Relaxed surfaces of Ti3CSb (Cmcm)

Miller indices refer to the conventional cell with roughly a = 3.3 Å, b = 11.2 Å, c = 8.4 Å. A slab's termination, or an adsorbate's site, needn't be the most stable one. Unless it was free, the lattice is the bulk crystal's, which may come from another functional.

A (010) slab with Sb2 beyond the crystal's formula (C4Sb6Ti12), relaxed in r2SCAN:
22
Lattice="3.2919 0 0 0 8.3531 0 0 0 25.9028" pbc="T T F"
Sb 1.646 2.088 7.395
Sb 0 6.265 7.383
Ti 1.646 4.508 8.847
Ti 1.646 8.022 8.847
Ti 0 2.088 9.776
C 0 0.023 10.17
C 0 4.154 10.17
Ti 0 6.265 10.551
Ti 1.646 0.355 11.513
Ti 1.646 3.821 11.513
Sb 1.646 6.265 12.891
Sb 0 2.088 13.012
Ti 0 4.532 14.39
Ti 0 7.998 14.39
Ti 1.646 2.088 15.352
C 1.646 4.199 15.733
C 1.646 8.33 15.733
Ti 1.646 6.265 16.126
Ti 0 0.331 17.056
Ti 0 3.845 17.056
Sb 1.646 2.088 18.52
Sb 0 6.265 18.508

A (010) slab with Sb2 beyond the crystal's formula (C8Sb10Ti24), relaxed in r2SCAN:
42
Lattice="6.5838 0 0 0 8.3531 0 0 0 25.9028" pbc="T T F"
Sb 1.643 2.088 7.388
Sb 4.94 2.088 7.388
Sb 0.002 6.265 7.41
Ti 1.638 4.558 8.85
Ti 4.946 4.559 8.848
Ti 1.638 7.972 8.85
Ti 4.946 7.971 8.848
Ti 0 2.088 9.771
Ti 3.293 2.088 9.761
C 0 0.015 10.15
C 0 4.162 10.15
C 3.292 4.185 10.136
C 3.292 8.345 10.136
Ti 0.001 6.265 10.575
Ti 3.291 6.265 10.614
Ti 4.938 0.349 11.494
Ti 1.646 0.351 11.497
Ti 1.646 3.825 11.497
Ti 4.938 3.828 11.494
Sb 1.641 6.265 12.92
Sb 4.943 6.265 12.913
Sb 3.297 2.088 12.983
Sb 6.578 2.088 12.989
Ti -0.001 4.526 14.409
Ti 3.292 4.528 14.406
Ti -0.001 8.004 14.409
Ti 3.292 8.002 14.406
Ti 1.647 2.088 15.289
Ti 4.937 2.088 15.327
C 1.646 0.008 15.767
C 1.646 4.168 15.767
C 4.937 4.191 15.753
C 4.937 8.338 15.753
Ti 1.645 6.265 16.142
Ti 4.938 6.265 16.132
Ti 3.3 0.381 17.053
Ti 6.576 0.382 17.054
Ti 3.3 3.796 17.053
Ti 6.576 3.794 17.054
Sb 4.936 2.088 18.492
Sb 3.295 6.265 18.515
Sb 6.581 6.265 18.515
